Relaxed surfaces of MnTeRu (F-43m)

Miller indices refer to the conventional cell with roughly a = 6.1 Å. A slab's termination, or an adsorbate's site, needn't be the most stable one. Unless it was free, the lattice is the bulk crystal's, which may come from another functional.

A (111) slab (4 Mn, 4 Ru and 4 Te atoms, net moment 13.4 μB), relaxed in r2SCAN with the first 6 atoms held:
12
Lattice="4.3033 0 0 -2.1516 3.7268 0 0 0 26.7177" pbc="T T F"
Te 2.152 1.242 10.724
Ru 0 0 11.602
Mn 0 2.485 12.48
Te 0 0 14.237
Ru 0 2.485 15.116
Mn 2.152 1.242 15.994
Te 0 2.485 7.231
Ru 2.152 1.242 8.158
Mn 0 0 8.924
Te 0 2.485 17.778
Ru 2.152 1.242 18.534
Mn 0 0 19.376

A (110) slab (5 Mn, 5 Ru and 5 Te atoms, net moment 15.4 μB), relaxed in r2SCAN:
15
Lattice="4.3033 0 0 0 6.0858 0 0 0 23.0266" pbc="T T F"
Te 0 3.153 6.977
Mn 0 0.121 7.341
Ru 2.152 1.579 7.425
Ru 0 4.487 9.347
Mn 2.152 2.986 9.355
Te 2.152 6.012 9.386
Ru 2.152 1.475 11.513
Te 0 2.991 11.513
Mn 0 6.02 11.513
Te 2.152 6.012 13.641
Mn 2.152 2.986 13.672
Ru 0 4.487 13.68
Ru 2.152 1.579 15.602
Mn 0 0.121 15.685
Te 0 3.153 16.05

A (331) slab (8 Mn, 8 Ru and 8 Te atoms, net moment 25.5 μB), relaxed in r2SCAN with the first 10 atoms held:
24
Lattice="4.3033 0 0 2.1516 9.3788 0 0 0 24.8913" pbc="T T F"
Ru 2.152 8.392 10.351
Mn 4.303 6.911 10.7
Te 4.303 3.949 11.399
Ru 2.152 2.468 11.748
Mn 4.303 0.987 12.097
Te 2.152 7.404 12.795
Ru 4.303 5.923 13.144
Mn 2.152 4.443 13.493
Te 2.152 1.481 14.191
Ru 0 0 14.54
Te 4.303 2.979 7.135
Ru 2.152 1.619 7.766
Mn 4.303 0.104 7.976
Te 2.152 6.495 8.441
Ru 4.303 4.943 9.019
Mn 2.152 3.534 9.303
Te 2.152 0.488 10.044
Mn 4.303 7.924 14.86
Te 4.303 4.944 15.612
Ru 2.152 3.542 15.834
Mn 4.303 2.021 16.24
Ru 4.303 7.062 17.072
Te 2.152 8.702 17.187
Mn 2.152 5.733 17.369

A (311) slab (6 Mn, 6 Ru and 6 Te atoms, net moment 21 μB), relaxed in r2SCAN with the first 8 atoms held:
18
Lattice="4.3033 0 0 -2.1516 7.1362 0 0 0 24.9708" pbc="T T F"
Mn 0 3.892 10.421
Ru 0 1.297 10.88
Te 2.152 5.839 11.339
Mn 2.152 0.649 12.256
Ru 0 5.19 12.715
Te 0 2.595 13.174
Mn 2.152 4.541 14.091
Ru 2.152 1.946 14.55
Ru 2.152 0.495 7.468
Te 0 5.101 7.646
Mn 2.152 7.1 8.566
Ru 2.152 4.553 9.101
Te 2.152 1.963 9.523
Te 0 6.5 15.089
Mn 0 3.782 15.756
Mn 0 1.01 16.036
Ru 2.152 5.428 16.23
Te 2.152 2.861 17.214
